Relaxed structures: I in Ni

A learned potential found and relaxed each structure, and DFT relaxed its atoms further wherever its forces called for that.

Bulk Ni with one I atom (INi107), relaxed in r2SCAN:
108
Lattice="10.4352 0 0 0 10.4352 0 0 0 10.4352" pbc="T T T"
I 0.001 0.003 0.006
Ni 3.502 0.003 0.006
Ni 6.936 0.003 0.006
Ni 5.219 1.749 0.006
Ni 1.803 1.805 0.006
Ni 8.634 1.805 0.006
Ni 0.001 3.503 0.006
Ni 3.501 3.502 0.006
Ni 6.937 3.502 0.006
Ni 1.747 5.22 0.006
Ni 5.219 5.22 0.006
Ni 8.69 5.22 0.006
Ni 0.001 6.937 0.006
Ni 3.501 6.938 0.006
Ni 6.937 6.938 0.006
Ni 1.803 8.636 0.006
Ni 8.634 8.636 0.006
Ni 5.219 8.691 0.006
Ni 1.803 0.003 1.808
Ni 5.219 0.003 1.752
Ni 8.634 0.003 1.808
Ni 0.001 1.805 1.808
Ni 3.496 1.753 1.756
Ni 6.942 1.753 1.756
Ni 1.751 3.497 1.756
Ni 5.219 3.487 1.752
Ni 8.686 3.497 1.756
Ni 0.001 5.22 1.752
Ni 3.485 5.22 1.752
Ni 6.952 5.22 1.752
Ni 1.751 6.943 1.756
Ni 8.686 6.943 1.756
Ni 5.219 6.954 1.752
Ni 0.001 8.636 1.808
Ni 3.496 8.688 1.756
Ni 6.942 8.688 1.756
Ni 0.001 0.003 3.506
Ni 3.501 0.003 3.505
Ni 6.937 0.003 3.505
Ni 5.219 1.748 3.49
Ni 1.751 1.753 3.5
Ni 8.686 1.753 3.5
Ni 0.001 3.502 3.505
Ni 3.484 3.486 3.489
Ni 6.953 3.486 3.489
Ni 1.747 5.22 3.49
Ni 5.219 5.22 3.488
Ni 8.69 5.22 3.49
Ni 0.001 6.938 3.505
Ni 3.484 6.954 3.489
Ni 6.953 6.954 3.489
Ni 1.751 8.688 3.5
Ni 5.219 8.692 3.49
Ni 8.686 8.688 3.5
Ni 1.747 0.003 5.223
Ni 5.219 0.003 5.223
Ni 8.69 0.003 5.223
Ni 0.001 1.749 5.223
Ni 3.485 1.748 5.223
Ni 6.952 1.748 5.223
Ni 1.747 3.487 5.223
Ni 5.219 3.485 5.223
Ni 8.69 3.487 5.223
Ni 0.001 5.22 5.223
Ni 3.484 5.22 5.223
Ni 6.954 5.22 5.223
Ni 1.747 6.954 5.223
Ni 5.219 6.955 5.223
Ni 8.69 6.954 5.223
Ni 0.001 8.691 5.223
Ni 3.485 8.692 5.223
Ni 6.952 8.692 5.223
Ni 0.001 0.003 6.94
Ni 3.501 0.003 6.941
Ni 6.937 0.003 6.941
Ni 1.751 1.753 6.946
Ni 8.686 1.753 6.946
Ni 0.001 3.502 6.941
Ni 0.001 6.938 6.941
Ni 1.751 8.688 6.946
Ni 8.686 8.688 6.946
Ni 5.219 1.748 6.957
Ni 3.484 3.486 6.958
Ni 6.953 3.486 6.958
Ni 1.747 5.22 6.957
Ni 5.219 5.22 6.959
Ni 8.69 5.22 6.957
Ni 3.484 6.954 6.958
Ni 6.953 6.954 6.958
Ni 5.219 8.692 6.957
Ni 1.803 0.003 8.639
Ni 8.634 0.003 8.639
Ni 0.001 1.805 8.639
Ni 0.001 8.636 8.639
Ni 5.219 0.003 8.695
Ni 3.496 1.753 8.691
Ni 6.942 1.753 8.691
Ni 1.751 3.497 8.691
Ni 5.219 3.487 8.695
Ni 8.686 3.497 8.691
Ni 0.001 5.22 8.695
Ni 3.485 5.22 8.695
Ni 6.952 5.22 8.695
Ni 1.751 6.943 8.691
Ni 8.686 6.943 8.691
Ni 5.219 6.954 8.695
Ni 3.496 8.688 8.691
Ni 6.942 8.688 8.691

A periodic bicrystal of Ni with high-angle grain boundaries, with one I atom (INi87), relaxed in r2SCAN:
88
Lattice="6.9568 0 0 0 7.7779 0 -0.029 1.4908 17.7698" pbc="T T T"
Ni 0.012 0.522 0.028
Ni 3.49 0.531 0.044
Ni 1.754 4.402 0.005
Ni 5.227 4.402 0.005
Ni 1.748 2.061 0.881
Ni 5.23 2.06 0.881
Ni 0.011 5.945 0.88
Ni 3.489 5.946 0.874
Ni 0.011 3.621 1.388
Ni 3.49 3.614 1.386
Ni 1.748 7.507 1.406
Ni 5.231 7.507 1.406
Ni 0.007 1.232 2.489
Ni 3.486 1.229 2.488
Ni 1.75 5.118 2.484
Ni 5.221 5.118 2.484
Ni 0.003 3.588 3.555
Ni 3.481 3.591 3.555
Ni 1.742 7.473 3.569
Ni 5.22 7.473 3.569
Ni 1.742 2.026 4.109
Ni 5.221 2.026 4.109
Ni 0.003 5.913 4.114
Ni 3.482 5.912 4.118
Ni 0.002 0.483 4.947
Ni 3.481 0.485 4.948
Ni 1.74 4.375 4.943
Ni 5.221 4.375 4.943
Ni 0.001 2.783 5.753
Ni 3.48 2.783 5.75
Ni 1.742 6.666 5.764
Ni 5.218 6.666 5.765
Ni 1.739 1.237 6.482
Ni 5.22 1.237 6.482
Ni 0.001 5.125 6.495
Ni 3.479 5.123 6.496
Ni 1.739 3.572 7.259
Ni 5.218 3.572 7.259
Ni 0 7.458 7.258
Ni 3.479 7.457 7.263
Ni 0 2.008 8.046
Ni 3.478 2.013 8.032
Ni 1.742 5.889 8.067
Ni 5.214 5.888 8.067
Ni -0.001 4.333 8.82
Ni 3.477 4.335 8.832
Ni 1.736 8.231 8.799
Ni 5.219 8.231 8.799
Ni 1.735 2.791 9.561
Ni 5.218 2.791 9.561
Ni -0.002 6.663 9.556
Ni 3.477 6.675 9.574
Ni -0.002 1.211 10.349
Ni 3.477 1.24 10.309
Ni 1.727 5.075 10.389
Ni 5.225 5.075 10.389
Ni 1.68 7.425 11.124
Ni 5.27 7.426 11.125
Ni 3.475 3.526 11.205
Ni -0.003 3.573 11.203
Ni 1.669 2.027 11.798
Ni 5.283 2.028 11.797
Ni 3.475 5.795 11.79
Ni -0.003 5.873 11.82
Ni 1.724 4.323 12.91
Ni 5.215 4.323 12.91
I 3.47 8.145 12.91
Ni -0.009 8.229 12.91
Ni 1.664 2.014 14.04
Ni 5.264 2.014 14.04
Ni 3.464 5.789 14.044
Ni -0.014 5.858 14.011
Ni 3.465 3.513 14.598
Ni -0.014 3.554 14.597
Ni 1.667 7.408 14.677
Ni 5.263 7.407 14.678
Ni 1.715 5.061 15.435
Ni 5.213 5.061 15.435
Ni -0.015 8.975 15.478
Ni 3.463 9.008 15.522
Ni 1.721 2.774 16.283
Ni 5.204 2.774 16.282
Ni -0.015 6.647 16.282
Ni 3.463 6.659 16.265
Ni 3.462 4.307 16.949
Ni -0.016 4.303 16.962
Ni 1.719 8.198 16.986
Ni 5.205 8.198 16.986

A periodic bicrystal of Ni with high-angle grain boundaries, with one I atom (INi87), relaxed in r2SCAN:
88
Lattice="6.9568 0 0 0 7.7779 0 -0.029 1.4908 17.7698" pbc="T T T"
Ni 0.012 0.492 0.002
Ni 3.49 0.49 0.005
Ni 1.756 4.385 0.018
Ni 5.225 4.385 0.019
Ni 1.748 2.033 0.861
Ni 5.231 2.033 0.86
Ni 0.011 5.927 0.88
Ni 3.489 5.924 0.865
Ni 0.012 3.59 1.386
Ni 3.49 3.592 1.399
Ni 1.751 7.482 1.386
Ni 5.229 7.482 1.386
Ni 0.007 1.223 2.476
Ni 3.486 1.224 2.473
Ni 1.748 5.11 2.482
Ni 5.224 5.11 2.482
Ni 0.003 3.595 3.554
Ni 3.481 3.597 3.563
Ni 1.742 7.486 3.552
Ni 5.22 7.486 3.552
Ni 1.743 2.033 4.1
Ni 5.22 2.033 4.1
Ni 0.003 5.921 4.104
Ni 3.482 5.922 4.106
Ni 0.002 0.496 4.934
Ni 3.481 0.496 4.936
Ni 1.739 4.381 4.944
Ni 5.223 4.381 4.944
Ni 1.742 6.68 5.747
Ni 5.217 6.68 5.747
Ni 0.001 2.793 5.755
Ni 3.48 2.791 5.756
Ni 1.74 1.251 6.479
Ni 5.219 1.251 6.479
Ni 0.001 5.138 6.49
Ni 3.479 5.136 6.482
Ni 0 7.477 7.24
Ni 3.479 7.474 7.249
Ni 1.738 3.58 7.264
Ni 5.22 3.58 7.264
Ni 1.747 5.907 8.04
Ni 5.209 5.907 8.041
Ni -0.001 2.011 8.056
Ni 3.478 2.017 8.052
Ni -0.001 4.341 8.815
Ni 3.478 4.338 8.804
Ni 1.747 8.249 8.803
Ni 5.208 8.249 8.804
Ni -0.001 6.727 9.498
Ni 1.735 2.792 9.575
Ni 5.218 2.792 9.575
Ni 3.477 6.696 9.559
Ni 1.783 5.083 10.35
Ni -0.003 1.236 10.387
Ni 3.476 1.247 10.369
Ni 5.17 5.083 10.352
Ni -0.003 3.499 11.229
Ni 3.474 3.561 11.207
Ni 1.818 7.513 11.177
Ni 5.133 7.513 11.18
Ni 1.764 2.013 11.826
Ni 5.186 2.015 11.826
Ni 3.475 5.879 11.828
I -0.001 5.95 11.878
Ni 3.469 8.213 12.934
Ni -0.01 8.418 12.95
Ni 1.866 4.227 12.978
Ni 5.073 4.228 12.982
Ni 1.753 1.948 14.032
Ni 5.177 1.947 14.032
Ni 3.465 5.854 14.03
Ni -0.016 5.817 14.169
Ni -0.014 3.475 14.593
Ni 3.465 3.509 14.64
Ni 1.732 7.406 14.605
Ni 5.196 7.406 14.605
Ni -0.015 8.939 15.429
Ni 3.463 8.939 15.445
Ni 1.755 5.049 15.467
Ni 5.171 5.049 15.469
Ni 1.72 2.746 16.262
Ni 5.205 2.746 16.262
Ni -0.016 6.65 16.305
Ni 3.462 6.64 16.264
Ni -0.016 4.287 16.941
Ni 3.462 4.275 16.98
Ni 1.724 8.175 16.954
Ni 5.201 8.175 16.954

A periodic bicrystal of Ni with high-angle grain boundaries, with one I atom (INi87), relaxed in r2SCAN:
88
Lattice="6.9568 0 0 0 7.7779 0 -0.029 1.4908 17.7698" pbc="T T T"
Ni 0.012 0.475 0.038
Ni 1.747 4.375 0.034
Ni 5.234 4.375 0.034
Ni 1.752 2.024 0.87
Ni 5.227 2.024 0.87
Ni 0.011 5.913 0.884
Ni 3.49 5.912 0.887
Ni 0.012 3.58 1.41
Ni 3.49 3.576 1.406
Ni 1.759 7.472 1.398
Ni 5.221 7.472 1.398
Ni 0.007 1.216 2.497
Ni 3.486 1.216 2.492
Ni 1.746 5.104 2.498
Ni 5.225 5.104 2.498
Ni 0.003 3.588 3.578
Ni 3.481 3.588 3.573
Ni 1.741 7.48 3.568
Ni 5.221 7.48 3.568
Ni 1.743 2.026 4.126
Ni 5.22 2.026 4.126
Ni 0.003 5.916 4.123
Ni 3.481 5.916 4.123
Ni 0.002 0.489 4.959
Ni 3.48 0.488 4.959
Ni 1.742 4.378 4.961
Ni 5.219 4.378 4.961
Ni 0.001 2.786 5.776
Ni 3.479 2.787 5.774
Ni 1.74 6.678 5.768
Ni 5.219 6.679 5.768
Ni 1.74 1.245 6.509
Ni 5.218 1.245 6.509
Ni 0.001 5.136 6.503
Ni 3.479 5.136 6.504
Ni 1.74 3.58 7.276
Ni 5.217 3.58 7.276
Ni 0 7.472 7.276
Ni 3.478 7.471 7.279
Ni -0.001 2.015 8.08
Ni 3.477 2.014 8.076
Ni 1.738 5.909 8.068
Ni 5.217 5.909 8.068
Ni -0.001 4.356 8.826
Ni 3.477 4.358 8.831
Ni 1.74 8.242 8.845
Ni 5.214 8.242 8.845
Ni 1.739 2.808 9.581
Ni 5.213 2.809 9.581
Ni -0.002 6.701 9.577
Ni 3.476 6.698 9.582
Ni -0.003 1.207 10.395
Ni 3.475 1.224 10.406
Ni 1.734 5.122 10.379
Ni 5.217 5.122 10.378
Ni -0.004 3.565 11.165
Ni 3.475 3.571 11.177
Ni 1.747 7.459 11.231
Ni 5.201 7.459 11.23
Ni 1.722 2.001 11.801
Ni 5.228 2.001 11.8
Ni -0.004 5.932 11.791
Ni 3.475 5.893 11.802
Ni 1.595 4.4 12.789
Ni 5.347 4.397 12.786
Ni -0.008 8.208 12.879
Ni 3.471 8.237 12.881
Ni 1.628 1.894 14.007
Ni 5.304 1.892 14.007
Ni -0.013 5.853 14.004
Ni 3.464 6.029 14
I 3.469 3.555 14.267
Ni -0.013 3.536 14.607
Ni 1.678 7.409 14.585
Ni 5.252 7.408 14.584
Ni 3.464 8.863 15.427
Ni 1.692 5.108 15.467
Ni 5.236 5.109 15.467
Ni -0.014 8.931 15.483
Ni 1.683 2.723 16.293
Ni 5.243 2.723 16.293
Ni -0.015 6.64 16.273
Ni 3.463 6.618 16.292
Ni -0.016 4.284 16.974
Ni 3.462 4.276 16.972
Ni 1.73 8.153 16.963
Ni 5.196 8.153 16.962
Ni 3.462 1.972 17.767

A periodic bicrystal of Ni with high-angle grain boundaries, with one I atom (INi95), relaxed in r2SCAN:
96
Lattice="7.3788 0 0 0 7.3788 0 0 0 19.0574" pbc="T T T"
Ni 0.616 0.796 0.297
Ni 3.076 0.796 0.297
Ni 5.535 0.784 0.266
Ni 1.846 2.882 0.849
Ni 4.303 2.875 0.83
Ni 6.768 2.875 0.83
Ni 0.622 4.917 1.432
Ni 3.069 4.917 1.432
Ni 5.535 4.906 1.422
Ni 4.3 6.918 2.016
Ni 6.77 6.918 2.016
Ni 1.846 6.937 2.055
Ni 5.535 1.6 2.479
Ni 0.631 1.638 2.552
Ni 3.06 1.638 2.552
Ni 4.269 3.719 3.112
Ni 6.801 3.719 3.112
Ni 1.846 3.704 3.165
Ni 5.535 5.718 3.816
Ni 0.623 5.674 3.858
Ni 3.069 5.674 3.858
Ni 1.846 0.412 4.306
Ni 4.255 0.368 4.258
Ni 6.816 0.368 4.258
Ni 0.684 2.438 4.851
Ni 3.008 2.438 4.851
I 5.535 2.457 4.903
Ni 1.846 6.165 5.915
Ni 4.307 6.159 5.918
Ni 6.763 6.159 5.918
Ni 0.632 4.173 6.438
Ni 3.06 4.173 6.438
Ni 5.535 4.218 6.56
Ni 1.846 2.068 6.958
Ni 4.252 2.08 7.046
Ni 6.819 2.08 7.046
Ni 0.617 0.05 7.563
Ni 3.075 0.05 7.563
Ni 5.535 0.044 7.582
Ni 1.846 5.393 8.188
Ni 4.295 5.396 8.212
Ni 6.776 5.396 8.212
Ni 0.624 3.328 8.736
Ni 3.068 3.328 8.736
Ni 5.535 3.312 8.77
Ni 1.846 1.277 9.302
Ni 4.306 1.27 9.324
Ni 6.764 1.27 9.324
Ni 0.621 6.624 9.9
Ni 3.071 6.624 9.9
Ni 5.535 6.619 9.909
Ni 1.846 4.546 10.46
Ni 4.303 4.541 10.47
Ni 6.767 4.541 10.47
Ni 0.618 2.5 11.047
Ni 3.074 2.5 11.047
Ni 5.535 2.496 11.063
Ni 1.846 0.473 11.641
Ni 4.304 0.468 11.643
Ni 6.767 0.468 11.643
Ni 0.617 5.779 12.155
Ni 3.075 5.779 12.155
Ni 5.535 5.775 12.157
Ni 1.846 3.714 12.77
Ni 4.304 3.712 12.776
Ni 6.766 3.712 12.776
Ni 0.617 1.714 13.405
Ni 3.075 1.714 13.405
Ni 5.535 1.712 13.409
Ni 1.846 6.968 13.904
Ni 4.305 6.965 13.905
Ni 6.765 6.965 13.905
Ni 0.618 4.986 14.386
Ni 3.074 4.986 14.386
Ni 5.535 4.986 14.388
Ni 1.846 1.272 15.429
Ni 4.304 1.272 15.425
Ni 6.767 1.272 15.425
Ni 0.618 3.256 15.888
Ni 3.074 3.256 15.888
Ni 5.535 3.253 15.885
Ni 1.846 5.366 16.414
Ni 4.304 5.36 16.413
Ni 6.767 5.36 16.413
Ni 0.618 7.362 17.035
Ni 3.074 7.362 17.035
Ni 5.535 7.358 17.025
Ni 4.304 2.043 17.645
Ni 6.767 2.043 17.645
Ni 1.846 2.044 17.655
Ni 0.618 4.111 18.164
Ni 3.073 4.111 18.164
Ni 5.535 4.109 18.158
Ni 1.846 6.143 18.77
Ni 4.304 6.137 18.753
Ni 6.767 6.137 18.753

A periodic bicrystal of Ni with high-angle grain boundaries, with one I atom (INi95), relaxed in r2SCAN:
96
Lattice="7.3788 0 0 0 7.3788 0 0 0 19.0574" pbc="T T T"
Ni 0.616 0.826 0.389
Ni 3.082 0.82 0.395
Ni 5.529 0.82 0.395
Ni 1.844 2.918 0.924
Ni 4.305 2.914 0.918
Ni 6.767 2.918 0.924
Ni 0.616 4.949 1.525
Ni 3.074 4.942 1.519
Ni 5.537 4.942 1.519
Ni 1.845 6.975 2.122
Ni 4.305 6.972 2.122
Ni 6.766 6.975 2.122
Ni 0.616 1.671 2.629
Ni 3.075 1.673 2.629
Ni 5.536 1.673 2.629
Ni 1.846 3.727 3.247
Ni 4.305 3.727 3.244
Ni 6.765 3.727 3.247
Ni 0.616 5.725 3.874
Ni 3.076 5.724 3.877
Ni 5.535 5.724 3.877
Ni 1.846 0.468 4.387
Ni 4.305 0.467 4.387
Ni 6.765 0.468 4.387
Ni 0.616 2.451 4.862
Ni 3.076 2.451 4.863
Ni 5.535 2.451 4.863
Ni 1.846 6.138 5.903
Ni 4.305 6.139 5.905
Ni 6.765 6.138 5.903
Ni 0.616 4.155 6.381
Ni 3.076 4.154 6.382
Ni 5.535 4.154 6.382
Ni 1.846 2.039 6.889
Ni 4.305 2.037 6.892
Ni 6.765 2.039 6.889
Ni 0.616 0.041 7.513
Ni 3.076 0.038 7.519
Ni 5.535 0.038 7.519
Ni 1.847 5.356 8.135
Ni 4.305 5.353 8.139
Ni 6.764 5.356 8.135
Ni 0.616 3.283 8.65
Ni 3.077 3.281 8.652
Ni 5.534 3.281 8.652
Ni 1.847 1.255 9.244
Ni 6.764 1.255 9.244
Ni 4.305 1.253 9.253
Ni 0.616 6.6 9.825
Ni 3.078 6.596 9.836
Ni 5.533 6.596 9.836
Ni 1.848 4.512 10.381
Ni 4.305 4.507 10.392
Ni 6.763 4.512 10.381
Ni 0.616 2.479 10.982
Ni 3.076 2.478 10.991
Ni 5.535 2.478 10.991
Ni 4.305 0.449 11.585
Ni 1.854 0.451 11.561
Ni 6.757 0.451 11.561
Ni 3.082 5.743 12.091
Ni 5.529 5.743 12.091
Ni 0.616 5.75 12.056
Ni 1.852 3.698 12.695
Ni 4.305 3.689 12.725
Ni 6.759 3.698 12.695
Ni 0.616 1.646 13.321
Ni 3.081 1.694 13.379
Ni 5.53 1.694 13.379
Ni 1.857 6.952 13.783
Ni 6.754 6.952 13.783
Ni 4.305 6.968 13.854
Ni 0.616 5.037 14.309
Ni 3.093 4.971 14.354
Ni 5.518 4.971 14.354
Ni 1.905 1.084 15.445
Ni 6.706 1.084 15.445
Ni 4.305 1.228 15.462
I 0.616 3.186 15.797
Ni 3.143 3.263 15.938
Ni 5.468 3.263 15.938
Ni 4.305 5.407 16.43
Ni 1.884 5.497 16.414
Ni 6.727 5.497 16.414
Ni 0.616 0.001 17.15
Ni 3.103 0.007 17.156
Ni 5.508 0.007 17.156
Ni 4.305 2.058 17.731
Ni 1.878 2.038 17.759
Ni 6.733 2.038 17.759
Ni 0.616 4.176 18.236
Ni 3.083 4.154 18.224
Ni 5.528 4.154 18.224
Ni 1.85 6.169 18.85
Ni 6.761 6.169 18.85
Ni 4.305 6.158 18.854

A periodic bicrystal of Ni with high-angle grain boundaries, with one I atom (INi95), relaxed in r2SCAN:
96
Lattice="7.3788 0 0 0 7.3788 0 0 0 19.0574" pbc="T T T"
Ni 0.615 0.827 0.305
Ni 3.077 0.827 0.305
Ni 5.535 0.828 0.315
Ni 1.846 2.917 0.855
Ni 4.308 2.917 0.859
Ni 6.762 2.917 0.859
Ni 5.535 4.96 1.449
Ni 0.615 4.953 1.451
Ni 3.076 4.953 1.451
Ni 1.846 6.966 2.033
Ni 4.303 6.975 2.06
Ni 6.767 6.975 2.06
Ni 0.615 1.678 2.546
Ni 3.077 1.678 2.546
Ni 5.535 1.68 2.567
Ni 1.846 3.742 3.16
Ni 4.317 3.754 3.16
Ni 6.753 3.754 3.16
Ni 5.535 5.736 3.849
Ni 0.616 5.724 3.862
Ni 3.076 5.724 3.862
Ni 1.846 0.451 4.238
Ni 4.314 0.473 4.313
Ni 6.757 0.473 4.313
Ni 0.564 2.511 4.758
Ni 3.127 2.511 4.758
Ni 5.535 2.484 4.812
Ni 1.846 6.198 5.901
Ni 4.326 6.201 5.906
Ni 6.744 6.201 5.906
Ni 0.583 4.247 6.355
Ni 3.109 4.247 6.355
Ni 5.535 4.166 6.39
I 1.846 1.947 6.816
Ni 4.363 2.033 6.898
Ni 6.707 2.033 6.898
Ni 5.535 0.016 7.592
Ni 0.571 7.321 7.634
Ni 3.12 7.321 7.634
Ni 1.846 5.329 8.187
Ni 4.319 5.321 8.178
Ni 6.751 5.321 8.178
Ni 0.595 3.288 8.73
Ni 3.096 3.288 8.73
Ni 5.535 3.27 8.703
Ni 4.314 1.236 9.319
Ni 6.757 1.236 9.319
Ni 1.846 1.206 9.396
Ni 0.613 6.552 9.92
Ni 3.078 6.552 9.92
Ni 5.535 6.574 9.893
Ni 1.846 4.488 10.462
Ni 4.311 4.497 10.462
Ni 6.759 4.497 10.462
Ni 5.535 2.461 11.045
Ni 0.613 2.461 11.059
Ni 3.078 2.461 11.059
Ni 4.304 0.425 11.641
Ni 6.766 0.425 11.641
Ni 1.846 0.416 11.669
Ni 0.617 5.729 12.169
Ni 3.075 5.729 12.169
Ni 5.535 5.737 12.156
Ni 1.846 3.676 12.786
Ni 4.308 3.676 12.781
Ni 6.763 3.676 12.781
Ni 0.614 1.676 13.403
Ni 3.078 1.676 13.403
Ni 5.535 1.674 13.397
Ni 1.846 6.939 13.927
Ni 4.306 6.944 13.918
Ni 6.765 6.944 13.918
Ni 0.613 4.956 14.396
Ni 3.078 4.956 14.396
Ni 5.535 4.962 14.392
Ni 1.846 1.286 15.432
Ni 4.308 1.285 15.431
Ni 6.763 1.285 15.431
Ni 0.615 3.265 15.92
Ni 3.076 3.265 15.92
Ni 5.535 3.269 15.917
Ni 1.846 5.387 16.417
Ni 4.306 5.39 16.419
Ni 6.764 5.39 16.419
Ni 0.616 0.009 17.044
Ni 3.075 0.009 17.044
Ni 5.535 0.01 17.05
Ni 1.846 2.067 17.669
Ni 4.306 2.067 17.67
Ni 6.764 2.067 17.67
Ni 0.615 4.144 18.18
Ni 3.077 4.144 18.18
Ni 5.535 4.146 18.179
Ni 1.846 6.172 18.772
Ni 4.305 6.177 18.777
Ni 6.765 6.177 18.777

A periodic bicrystal of Ni with high-angle grain boundaries, with one I atom (INi99), relaxed in r2SCAN:
100
Lattice="7.3788 -2.4596 0 2.4596 7.3788 0 0 0 17.9104" pbc="T T T"
Ni 7.394 -2.373 0.035
Ni 2.456 0.093 0.045
Ni 4.941 0.095 0.036
Ni 7.379 0.077 0.029
Ni 2.474 2.532 0.038
Ni 4.928 2.556 0.042
Ni 7.374 2.561 0.039
Ni 2.486 5.014 0.043
Ni 4.917 4.995 0.041
Ni 7.391 4.991 0.035
Ni 3.691 -1.147 1.721
Ni 8.608 1.314 1.718
Ni 6.173 -1.165 1.773
Ni 1.221 1.301 1.789
Ni 3.716 1.324 1.774
Ni 6.15 1.327 1.784
Ni 3.712 3.754 1.782
Ni 6.142 3.759 1.793
Ni 8.635 3.784 1.775
Ni 3.69 6.248 1.791
Ni 4.927 0.015 3.43
Ni 2.415 2.55 3.437
Ni 2.465 4.935 3.433
Ni 7.337 5.01 3.437
Ni 2.539 0.102 3.467
Ni 7.375 0.133 3.466
Ni 7.455 2.558 3.464
Ni 4.916 5.054 3.468
Ni 7.389 -2.41 3.66
Ni 4.929 2.505 3.66
Ni 1.232 3.672 5.313
Ni 6.152 6.134 5.315
Ni 7.093 -0.819 5.514
Ni 1.661 0.225 5.541
Ni 5.207 0.741 5.536
Ni 3.232 2.11 5.5
Ni 6.586 2.682 5.542
Ni 4.632 4.099 5.51
Ni 8.153 4.575 5.5
Ni 2.742 5.663 5.537
Ni 5.39 -1.039 7.188
Ni 3.445 0.425 7.193
Ni 6.905 0.942 7.201
Ni 1.464 1.939 7.188
Ni 4.904 2.412 7.247
Ni 8.365 2.887 7.195
Ni 2.927 3.882 7.18
Ni 6.388 4.399 7.182
Ni 4.447 5.862 7.195
Ni 2.444 7.333 7.257
Ni 7.122 -0.778 8.94
Ni 1.733 0.201 8.935
Ni 5.153 0.672 8.931
Ni 3.179 2.172 8.925
Ni 6.642 2.673 8.927
Ni 1.227 3.639 8.934
Ni 4.669 4.141 8.932
Ni 8.095 4.615 8.94
Ni 2.713 5.579 8.927
Ni 6.144 6.086 8.933
Ni 6.871 0.988 10.634
Ni 4.881 2.414 10.626
Ni 2.463 7.26 10.605
Ni 5.336 -1.069 10.682
Ni 3.437 0.435 10.668
Ni 1.504 1.959 10.669
Ni 8.367 2.87 10.684
Ni 2.943 3.9 10.7
Ni 6.391 4.359 10.707
Ni 4.473 5.836 10.673
Ni 1.778 0.151 12.358
Ni 5.075 0.767 12.39
Ni 3.209 2.157 12.422
Ni 6.546 2.637 12.377
Ni 4.652 4.087 12.401
Ni 2.809 5.646 12.395
I 7.096 -0.826 12.489
Ni 8.111 4.414 12.49
Ni 1.303 3.794 12.648
Ni 6.147 6.079 12.619
Ni 4.929 2.518 14.291
Ni 2.486 7.341 14.372
Ni 2.549 0.104 14.501
Ni 2.445 2.554 14.54
Ni 7.45 2.619 14.476
Ni 2.461 4.932 14.533
Ni 4.902 5.059 14.474
Ni 4.914 0.054 14.57
Ni 7.403 0.204 14.605
Ni 7.318 5.042 14.553
Ni 6.167 -1.158 16.218
Ni 1.243 1.293 16.2
Ni 3.71 1.335 16.215
Ni 6.139 1.365 16.211
Ni 3.719 3.762 16.202
Ni 6.135 3.773 16.189
Ni 8.63 3.784 16.215
Ni 3.697 6.237 16.2
Ni 3.679 -1.139 16.263
Ni 8.622 1.335 16.271

A periodic bicrystal of Ni with high-angle grain boundaries, with one I atom (INi99), relaxed in r2SCAN:
100
Lattice="7.3788 -2.4596 0 2.4596 7.3788 0 0 0 17.9104" pbc="T T T"
Ni 4.922 2.477 0.038
Ni 7.381 -2.443 0.053
Ni 2.442 0.024 0.057
Ni 4.932 0.02 0.052
Ni 7.375 -0.003 0.057
Ni 2.466 2.467 0.052
Ni 7.378 2.486 0.052
Ni 4.912 4.933 0.052
Ni 7.402 4.929 0.057
Ni 2.469 4.956 0.057
Ni 3.692 -1.213 1.733
Ni 8.611 1.247 1.733
Ni 6.162 -1.231 1.799
Ni 1.215 1.236 1.799
Ni 3.711 1.259 1.792
Ni 6.14 1.265 1.792
Ni 3.704 3.688 1.792
Ni 6.133 3.695 1.792
Ni 8.629 3.717 1.799
Ni 3.681 6.184 1.799
Ni 2.524 0.021 3.46
Ni 4.927 -0.04 3.461
Ni 7.378 0.078 3.46
Ni 2.405 2.471 3.461
Ni 7.439 2.482 3.461
Ni 2.466 4.875 3.46
Ni 7.32 4.932 3.46
Ni 4.917 4.993 3.461
Ni 7.381 -2.443 3.683
Ni 4.922 2.477 3.676
Ni 3.692 -1.213 5.321
Ni 8.611 1.247 5.321
Ni 7.095 -0.765 5.534
Ni 1.681 0.303 5.534
Ni 5.205 0.802 5.538
Ni 3.247 2.193 5.538
Ni 6.597 2.76 5.538
Ni 4.638 4.151 5.538
Ni 8.163 4.65 5.534
Ni 2.749 5.718 5.534
Ni 5.393 -0.974 7.2
Ni 3.452 0.49 7.203
Ni 6.908 1.006 7.203
Ni 1.472 2.005 7.2
Ni 8.372 2.948 7.2
Ni 2.935 3.947 7.203
Ni 6.392 4.463 7.203
Ni 4.45 5.927 7.2
Ni 7.381 -2.443 7.255
Ni 4.922 2.477 7.271
Ni 3.692 -1.213 8.944
Ni 7.133 -0.712 8.942
Ni 1.733 0.265 8.942
Ni 8.611 1.247 8.944
Ni 8.111 4.688 8.942
Ni 2.71 5.665 8.942
Ni 5.173 0.735 8.95
Ni 3.18 2.225 8.95
Ni 6.663 2.728 8.95
Ni 4.67 4.218 8.95
Ni 4.922 2.477 10.614
Ni 7.381 -2.443 10.652
Ni 5.405 -0.993 10.689
Ni 3.434 0.478 10.679
Ni 6.92 0.989 10.679
Ni 1.453 1.993 10.689
Ni 8.391 2.96 10.689
Ni 2.923 3.964 10.679
Ni 6.41 4.475 10.679
Ni 4.438 5.946 10.689
Ni 5.186 0.741 12.303
Ni 3.187 2.212 12.303
Ni 6.657 2.741 12.303
Ni 4.658 4.212 12.303
Ni 7.095 -0.762 12.403
Ni 1.684 0.303 12.403
Ni 8.16 4.65 12.403
Ni 2.749 5.715 12.403
Ni 3.692 -1.213 12.604
Ni 8.611 1.247 12.604
I 4.922 2.477 14.201
Ni 7.381 -2.443 14.281
Ni 4.933 -0.126 14.478
Ni 2.497 0.031 14.513
Ni 7.367 0.052 14.513
Ni 2.319 2.466 14.478
Ni 7.524 2.487 14.478
Ni 2.477 4.901 14.513
Ni 7.346 4.922 14.513
Ni 4.911 5.079 14.478
Ni 6.16 -1.243 16.209
Ni 1.203 1.238 16.209
Ni 3.666 1.224 16.249
Ni 6.175 1.221 16.249
Ni 3.669 3.732 16.249
Ni 6.177 3.729 16.249
Ni 8.641 3.715 16.209
Ni 3.684 6.196 16.209
Ni 3.692 -1.213 16.26
Ni 8.611 1.247 16.26
